Relaxed structures: amorphous Hf40La36Zr24 oxynitride with 25% N

A learned potential made each cell by melting and quenching, and DFT then relaxed it at 0 K.

A cell of the glass, with its volume free (Hf15La13N15O45Zr9), relaxed in r2SCAN+rVV10:
97
Lattice="11.23 0 0 0 11.23 0 0 0 11.23" pbc="T T T"
Zr 3.073 5.542 0.027
La 7.015 5.353 0.136
O 4.776 6.674 0.099
N 4.5 1.141 0.337
Hf 9.518 1.901 0.407
O 5.152 9.467 0.403
Hf 7.109 10.068 0.559
O 2.934 3.695 0.703
O 9.239 9.821 0.665
O 10.874 3.417 0.849
N 9.32 5.943 0.793
Hf 0.215 10.535 0.832
Hf 6.315 1.884 0.991
Zr 3.609 10.719 0.967
O 7.347 8.224 1.438
N 0.216 8.533 1.445
Hf 9.456 7.848 1.466
N 8.101 3.162 1.725
O 10.441 0.775 1.91
O 2.781 6.213 2.09
O 7.081 0.212 2.168
La 1.411 2.359 2.154
La 5.076 7.767 2.179
O 1.757 11.205 2.215
Zr 9.868 4.515 2.386
O 6.012 5.292 2.398
O 2.942 8.83 2.372
Hf 1.368 7.532 2.765
O 5.595 2.385 2.896
N 4.417 10.825 2.966
La 9.056 10.597 3.346
Zr 7.03 3.862 3.432
N 11.188 6.057 3.375
O 9.316 8.196 3.456
N 10.9 3.229 3.711
La 4.034 4.802 3.739
Zr 5.89 0.516 3.94
Hf 2.745 10.29 3.88
N 2.466 3.178 4.114
N 8.617 4.915 4.147
O 4.918 7.537 4.522
O 1.575 8.644 4.608
Zr 0.844 4.605 4.686
N 7.103 10.171 4.735
Zr 9.584 6.641 4.838
O 1.642 0.241 5.181
O 5.85 4.275 5.229
O 2.545 5.92 5.245
N 7.317 1.738 5.281
N 9.86 11.21 5.486
O 4.529 1.098 5.588
La 9.572 2.929 5.627
Hf 6.283 8.559 5.744
Hf 2.569 2.06 5.826
O 3.742 9.709 5.787
Hf 3.276 7.697 5.948
O 10.636 5.184 5.979
Zr 0.208 9.995 5.954
N 7.924 7.389 6.208
O 10.668 8.043 6.285
Hf 5.771 2.605 6.416
Hf 7.996 11.139 6.432
O 0.882 3 6.476
O 3.816 3.413 6.847
O 5.018 7.383 7.084
O 6.159 9.998 7.233
La 6.791 5.629 7.294
Zr 4.292 10.952 7.429
O 7.294 3.399 7.574
O 2.246 7.394 7.594
O 8.799 9.741 7.684
O 2.758 1.095 7.834
Hf 9.391 7.804 7.785
O 0.613 10.37 7.787
La 2.2 4.999 7.856
O 8.756 0.949 8.178
O 5.645 1.385 8.187
La 0.41 1.471 8.502
O 9.436 5.952 8.456
O 3.682 9.702 8.789
Hf 7.456 2.162 9.219
O 1.269 3.401 9.326
O 6.834 6.451 9.361
La 5.406 8.221 9.436
La 1.441 8.708 9.353
O 3.835 4.844 9.461
O 10.25 8.679 9.502
Hf 9.13 10.474 9.581
La 3.799 2.528 9.781
O 7.351 9.484 9.917
O 9.1 3.123 9.964
La 10.631 5.03 10.175
O 1.523 6.326 10.212
N 10.642 0.474 10.448
O 6.192 3.17 10.572
N 7.732 0.817 10.883
O 1.942 10.376 10.971

A cell of the glass, with its volume free (Hf16La14N16O47Zr9), relaxed in r2SCAN+rVV10:
102
Lattice="11.4534 0 0 0 11.4534 0 0 0 11.4534" pbc="T T T"
La 6.554 1.556 0.236
O 7.352 7.11 0.299
N 4.749 11.331 0.284
La 2.664 3.706 0.475
La 9.492 3.756 0.47
N 10.739 11.075 0.5
O 7.434 10.717 0.58
N 0.147 2.654 0.825
O 11.224 5.808 0.843
La 5.968 5.315 1.123
O 3.221 6.113 1.2
Hf 3.13 10.741 1.346
O 4.787 3.172 1.4
O 5.315 8.991 1.487
Zr 1.291 6.971 1.608
La 9.287 7.296 1.662
O 11.381 8.569 1.752
O 8.759 1.622 1.857
N 2.221 1.02 2.062
O 8.264 5.146 2.084
O 2.463 8.963 2.087
Zr 9.452 11.147 2.102
O 8.411 9.329 2.446
O 6.304 1.114 2.547
Hf 6.306 10.434 2.489
Zr 0.518 1.893 2.665
La 4.244 1.929 3.213
La 4.161 7.653 3.25
O 4.411 11.003 3.365
O 6.024 5.567 3.589
N 10.805 0.385 3.679
Hf 7.825 1.833 3.723
N 1.415 6.861 3.722
O 0.937 3.526 3.782
O 9.055 3.459 3.891
O 8.686 7.115 4.045
La 0.857 9.324 3.97
N 8.035 11.211 4.031
O 3.598 3.922 4.142
Hf 8.081 5.245 4.246
N 5.98 9.059 4.155
Hf 8.016 8.955 4.578
O 6.242 2.841 4.711
Hf 2.072 5.137 4.659
O 3.078 9.177 4.893
Hf 5.091 4.751 5.234
O 10.011 9.477 5.18
Hf 9.672 0.01 5.328
Hf 4.767 10.177 5.301
N 3.771 6.231 5.531
La 10.769 3.329 5.638
O 8.448 1.72 5.811
O 9.425 5.122 5.896
O 6.92 5.349 6.069
O 5.714 0.308 6.436
O 1.324 4.536 6.379
Hf 6.479 2.186 6.643
N 7.549 9.014 6.553
O 0.839 9.761 6.56
O 10.897 0.972 6.723
La 2.506 7.932 6.954
O 4.755 9.117 7.032
O 4.958 3.565 7.092
La 6.068 7.173 7.362
La 10.207 8.487 7.432
Hf 8.679 4.916 7.795
Zr 6.708 10.307 7.833
O 10.237 3.568 7.925
O 8.64 6.953 7.882
Hf 0.737 11.304 7.876
O 8.437 0.008 7.999
O 2.606 0.34 8.072
N 7.595 3.082 8.084
O 0.322 7 8.175
La 2.643 4.076 8.286
Hf 9.309 1.857 8.436
O 3.381 6.436 8.395
O 6.892 5.657 8.984
O 11.325 9.955 9.119
O 11.178 1.11 9.29
O 5.169 10.546 9.267
Zr 5.932 3.884 9.427
N 7.36 9.072 9.477
O 5.22 1.918 9.615
Zr 3.734 0.459 9.846
O 9.563 5.346 9.87
Zr 8.242 7.197 9.972
O 1.549 5.009 10.074
Hf 11.427 6.353 10.057
La 9.109 10.633 10.236
O 8.772 1.684 10.339
O 2.403 2.111 10.265
N 4.3 4.712 10.345
Hf 3.319 6.588 10.41
O 4.758 7.892 10.45
N 10.05 8.069 10.551
N 1.516 7.6 10.945
Hf 5.808 9.49 10.94
N 2.04 10.814 11.002
Zr 0.682 1.067 11.078
O 7.051 3.83 11.138
Zr 0.443 9.331 11.141

A cell of the glass, with its volume free (Hf15La14N16O47Zr10), relaxed in r2SCAN+rVV10:
102
Lattice="11.4089 0 0 0 11.4089 0 0 0 11.4089" pbc="T T T"
N 7.12 9.857 0.206
Zr 2.973 1.687 0.419
La 2.634 9.675 0.53
O 9.775 10.866 0.525
Hf 6.425 3.3 0.695
Zr 3.111 5.118 0.7
O 11.162 5.985 0.738
La 8.863 5.78 0.892
N 0.446 8.766 0.876
Hf 5.536 11.271 0.883
O 1.682 3.352 1.005
O 4.356 3.415 1.147
O 2.487 7.028 1.137
O 4.83 9.165 1.172
O 7.028 7.202 1.508
N 6.493 1.56 1.558
N 10.408 3.41 1.626
La 8.982 1.439 1.804
N 3.673 0.353 1.914
Hf 10.754 10.027 2.039
Zr 0.716 7.087 2.065
N 7.202 4.451 2.24
Hf 7.245 9.138 2.257
O 4.296 5.814 2.667
Hf 0.639 3.365 2.879
N 11.355 0.38 2.988
N 9.085 9.289 3.016
O 6.339 10.769 2.978
O 1.494 5.203 3.06
Zr 6.241 6.066 3.083
Hf 2.048 0.254 3.412
La 4.84 2.216 3.441
O 2.247 2.256 3.418
O 2.422 9.617 3.374
O 9.744 6.19 3.46
O 0.146 8.468 3.51
O 6.339 8.091 3.872
La 4.649 9.87 4.181
Hf 3.094 5.642 4.312
N 8.856 1.645 4.368
Hf 9.766 7.929 4.385
La 8.817 4.043 4.583
O 11.341 2.93 4.719
O 3.745 0.595 4.757
O 6.868 5.47 4.923
Zr 10.605 0.89 5.046
N 3.745 3.919 5.019
Hf 1.395 9.064 5.143
O 1.181 11.171 5.3
O 6.344 2.789 5.448
N 1.898 6.92 5.447
O 4.542 6.435 5.724
N 11.136 8.392 6.039
La 7.337 0.659 6.067
La 2.201 2.252 6.088
Hf 5.426 4.411 6.135
O 8.698 7.786 6.104
O 5.901 10.131 6.235
O 9.473 10.889 6.266
La 6.528 7.825 6.392
O 3.07 9.261 6.396
O 10.161 4.976 6.746
Hf 0.328 6.384 6.818
O 11.343 1.611 7.07
Zr 3.302 7.388 7.108
Hf 9.762 9.21 7.404
O 1.158 4.069 7.508
O 6.579 5.575 7.596
O 3.045 0.932 7.917
O 8.684 2.743 7.903
N 4.281 3.954 7.927
Hf 10.671 3.279 8.008
O 6.085 1.151 8.147
N 1.845 6.592 8.241
O 10.6 7.325 8.216
La 4.393 10.374 8.214
O 4.904 8.013 8.318
O 8.086 8.743 8.547
La 8.717 6.183 8.642
Zr 2.494 4.684 8.941
Hf 4.4 2.013 9.016
O 10.682 9.835 9.123
La 0.86 0.182 9.194
Zr 5.618 4.963 9.295
O 8.457 0.082 9.404
Zr 7.722 1.846 9.389
O 2.468 9.683 9.578
O 10.269 4.773 9.69
O 11.282 2.378 9.757
O 2.835 2.855 10.022
O 5.96 3.103 10.011
La 0.387 7.501 10.185
Hf 8.85 9.757 10.445
N 4.148 5.702 10.451
O 7.137 5.735 10.452
N 4.503 0.623 10.618
O 1.528 5.143 10.651
O 9.284 7.742 10.777
La 5.845 7.875 10.915
O 8.235 2.758 11.157
Zr 11.355 3.816 11.225
O 1.51 0.418 11.4

A cell of the glass, with its volume free (Hf15La13N15O45Zr9), relaxed in r2SCAN+rVV10:
97
Lattice="11.2354 0 0 0 11.2354 0 0 0 11.2354" pbc="T T T"
O 2.516 6.027 0.063
O 5.856 1.956 0.218
N 3.192 2.944 0.265
O 9.139 5.709 0.328
Zr 10.321 7.439 0.273
O 0.964 8.201 0.34
Hf 3.925 10.02 0.279
O 11.02 1.008 0.388
O 0.408 3.649 0.397
Hf 7.67 9.613 0.416
Hf 7.327 3.175 0.781
O 2.275 10.897 0.959
N 7.091 7.653 1.069
Zr 2.123 4.344 1.382
La 0.091 10.218 1.497
Hf 4.38 1.953 1.685
Zr 2.333 7.564 1.688
O 8.953 2.682 1.806
O 4.172 8.429 1.823
O 5.022 11.133 1.826
Hf 10.896 2.443 1.915
N 6.904 4.862 1.904
N 8.217 10.402 2.222
O 10.102 7.362 2.366
Hf 8.633 5.856 2.506
O 3.946 3.816 2.605
O 2.035 6 2.747
Hf 5.963 7.692 2.848
O 6.153 2.199 2.914
O 0.14 0.708 2.984
N 1.095 3.46 3.037
O 1.531 8.942 2.954
Hf 6.721 0.031 3.192
O 3.203 1.309 3.277
Hf 5.762 4.337 3.558
La 3.478 10.264 3.656
O 9.618 4.731 3.806
O 7.704 7.017 3.873
N 5.883 9.412 3.943
O 5.108 6.227 3.997
Hf 2.67 3.013 4.326
La 9.066 8.968 4.295
La 0.419 5.785 4.55
Hf 0.529 0.631 4.914
O 4.51 3.624 5.117
O 7.222 4.209 5.057
N 7.474 0.115 5.195
O 10.118 1.83 5.17
O 2.163 7.454 5.458
O 2.022 10.444 5.549
O 4.684 0.16 5.567
Hf 9.248 3.574 5.591
O 2.101 4.567 5.626
O 10.551 7.638 5.659
N 10.562 10.401 5.712
N 1.81 1.908 5.879
La 6.002 2.208 6.114
Hf 0.895 8.818 6.093
Zr 6.133 9.821 6.095
La 3.788 6.046 6.209
Hf 9.038 0.534 6.388
O 7.939 8.693 6.429
N 10.684 4.434 6.608
La 7.216 6.385 6.564
O 5.354 7.95 6.732
N 8.276 2.434 7.16
La 3.193 0.393 7.302
Hf 1.246 3.496 7.254
O 5.753 4.701 7.525
O 1.003 8.632 8.049
N 5.419 10.403 8.012
O 9.172 10.792 8.138
La 9.622 8.551 8.251
O 2.857 2.491 8.364
O 5.739 2.152 8.525
Zr 7.283 3.77 8.629
N 1.743 5.126 8.582
N 8.312 5.535 8.605
O 3.835 6.767 8.57
O 0.111 2.397 8.73
Zr 5.058 8.475 8.87
O 6.803 7.631 9.286
La 3.967 4.272 9.446
La 10.452 4.606 9.388
Zr 1.899 7.02 9.446
Zr 5.839 0.492 9.668
O 10.968 6.86 9.655
La 9.562 1.065 9.789
O 3.848 0.293 10.113
O 3.326 8.671 10.149
O 8.448 3.078 10.257
La 1.798 1.572 10.408
O 6.264 4.561 10.441
O 7.626 0.168 10.553
Zr 7.297 6.264 10.706
O 5.756 9.696 10.659
N 9.467 9.094 10.798

A cell of the glass, with its volume free (Hf15La15N15O48Zr9), relaxed in r2SCAN+rVV10:
102
Lattice="11.447 0 0 0 11.447 0 0 0 11.447" pbc="T T T"
La 3.132 1.957 0.11
Hf 0.539 4.042 0.149
La 10.93 7.587 0.205
Zr 3.009 10.077 0.23
O 4.911 11.368 0.201
O 6.998 4.446 0.29
O 4.362 8.55 0.343
O 1.443 8.958 0.71
Hf 8.966 4.214 0.838
O 1.267 5.873 0.814
O 8.056 11.242 0.867
N 4.248 5.752 1.283
O 5.117 2.577 1.36
O 6.969 8.318 1.36
O 2.566 0.082 1.595
O 2.107 3.558 1.56
O 10.766 3.567 1.752
O 9.392 6.042 1.785
Zr 5.197 7.499 1.956
N 9.839 8.933 1.978
O 10.639 0.201 2.208
Zr 5.551 4.429 2.202
Hf 2.418 5.397 2.608
Hf 8.924 10.69 2.636
O 8.229 3.435 2.658
Zr 8.456 7.611 2.703
La 4.977 0.58 2.816
La 0.826 1.828 2.842
O 6.619 6.128 2.883
La 0.748 9.553 2.975
O 1.667 7.155 3.247
N 7.29 0.432 3.582
O 4.545 8.255 3.601
La 10.096 4.685 3.814
N 4.084 4.887 3.819
O 5.9 2.836 3.991
O 7.907 9.104 4.107
O 3.133 1.974 4.218
O 1.073 4.767 4.189
Hf 7.78 2.34 4.315
O 3.855 10.723 4.33
O 9.078 6.739 4.511
N 1.065 11.386 4.516
O 11.153 8.399 4.606
N 10.954 2.395 4.811
O 9.619 10.761 4.751
Hf 4.301 3.414 5.086
Hf 0.923 6.894 5.18
Hf 7.58 10.788 5.33
La 6.896 5.881 5.375
Hf 4.126 8.984 5.395
N 8.44 3.987 5.467
Hf 2.712 0.486 5.559
Zr 11.078 0.492 5.771
N 2.435 7.881 5.94
Zr 9.557 8.464 5.895
Zr 0.894 3.423 6.077
O 5.852 10.002 6.068
N 7.967 1.294 6.382
O 5.257 7.504 6.434
O 5.414 4.344 6.632
O 2.976 3.618 6.664
O 1.092 5.446 6.7
O 7.928 7.31 6.826
N 1.361 1.383 6.934
O 10.926 7.427 6.938
O 3.057 10.312 6.903
N 4.682 1.249 7.023
O 10.909 10.188 7.095
Hf 8.863 3.142 7.21
La 3.471 6.064 7.174
N 8.235 9.833 7.158
N 10.895 3.339 7.607
Hf 6.598 8.628 7.569
Hf 6.641 0.779 7.919
Hf 4.505 3.059 8.143
La 1.283 8.854 8.107
O 8.456 4.704 8.377
Zr 3.755 11.392 8.413
La 10.862 5.588 8.525
Hf 9.546 10.616 8.551
O 5.544 10.503 8.734
O 3.238 7.678 8.782
O 10.661 0.835 8.938
Zr 0.783 2.182 8.919
N 6.345 2.508 8.954
O 3.119 1.904 9.216
O 4.367 4.858 9.251
O 6.664 7.823 9.427
O 7.898 0.115 9.492
La 6.68 5.372 9.575
O 1.255 4.238 9.666
O 0.686 7.23 9.695
O 2.447 10.624 9.839
O 10.081 9.546 10.078
La 2.931 6.483 10.643
O 10.27 5.075 10.912
La 6.634 9.71 10.952
N 0.76 1.976 11.073
La 6.879 1.778 11.248
La 10.306 0.51 11.317
O 9.003 2.459 11.291

A cell of the glass, with its volume free (Hf16La14N16O47Zr9), relaxed in r2SCAN+rVV10:
102
Lattice="11.4358 0 0 0 11.4358 0 0 0 11.4358" pbc="T T T"
N 9.625 1.863 0.045
N 1.904 7.486 0.081
O 6.196 7.041 0.175
N 9.121 4.928 0.44
N 1.535 1.433 0.538
Zr 4.069 7.186 0.454
O 8.717 7.59 0.515
Hf 5.707 2.404 0.586
Hf 9.639 9.44 0.937
O 5.201 0.344 1.285
La 2.039 4.078 1.457
O 1.858 9.917 1.58
O 4.111 2.951 1.802
O 5.043 8.621 1.812
O 7.731 9.795 1.767
O 10.496 11.1 1.835
Zr 9.924 6.201 1.948
Zr 1.363 7.588 2.087
Zr 6.971 7.764 2.098
La 3.064 0.598 2.238
O 6.85 2.422 2.21
N 10.846 8.349 2.172
O 3.216 6.541 2.267
La 9.106 2.584 2.441
O 0.506 5.772 2.42
O 6.014 6.144 2.949
O 8.604 7.119 3.226
Hf 0.342 10.193 3.205
O 9.547 4.689 3.273
O 1.087 3.053 3.512
La 6.226 10.963 3.495
O 1.663 8.594 3.899
La 5.066 3.347 3.988
O 6.667 8.677 4.033
N 1.578 0.157 4.062
O 10.024 1.221 4.12
La 4.359 7.835 4.072
O 4.429 1.293 4.268
O 4.22 10.162 4.281
La 7.542 5.385 4.466
Hf 0.405 1.688 4.849
O 7.332 3.095 4.853
La 0.936 5.055 4.91
O 10.976 9.679 4.949
La 8.901 8.717 5.153
O 3.229 4.223 5.299
O 7.527 10.956 5.493
Zr 3.198 0.059 5.573
O 11.147 6.941 5.796
O 2.575 7.064 5.799
O 10.751 3.268 5.896
Hf 1.005 8.499 5.908
O 5.606 6.389 6.004
La 8.677 1.701 6.098
O 8.319 6.545 6.246
N 1.92 1.603 6.572
O 10.884 0.831 6.832
N 2.346 9.997 6.785
O 4.721 0.05 7.108
Hf 2.996 3.379 7.1
Zr 3.964 6.75 7.227
O 0.936 4.547 7.266
O 5.252 8.602 7.328
Hf 6.68 10.407 7.257
La 10.013 5.426 7.454
N 8.005 8.929 7.537
Hf 6.915 7.169 7.556
O 11.302 9.288 7.594
Hf 0.125 2.597 7.854
N 4.88 3.018 7.859
Zr 0.815 11.044 7.881
N 7.472 0.799 8.054
O 3.325 5.152 8.171
Hf 3.756 9.691 8.45
O 2.87 7.848 8.562
Zr 5.515 1.302 8.709
N 9.773 3.307 8.741
O 5.601 6.146 8.817
O 1.952 3.103 8.948
O 8.215 6.468 9.028
O 10.955 6.614 9.095
La 9.781 8.58 9.205
O 5.563 10.54 9.151
N 0.192 1.099 9.436
Hf 4.839 4.402 9.541
N 2.436 10.92 9.485
La 1.569 5.851 9.602
Hf 8.513 0.961 9.873
Zr 2.281 1.486 10.096
O 4.286 2.166 10.38
O 8.607 10.538 10.547
O 6.713 1.164 10.626
Hf 10.206 3.661 10.71
O 4.001 8.982 10.722
N 6.395 4.056 10.826
Hf 7.545 5.77 10.813
N 11.236 9.843 10.879
O 3.64 5.289 11.001
Hf 1.85 9.459 11.057
O 0.593 4.285 11.157
La 6.063 10.149 11.349
Hf 11.222 0.51 11.432
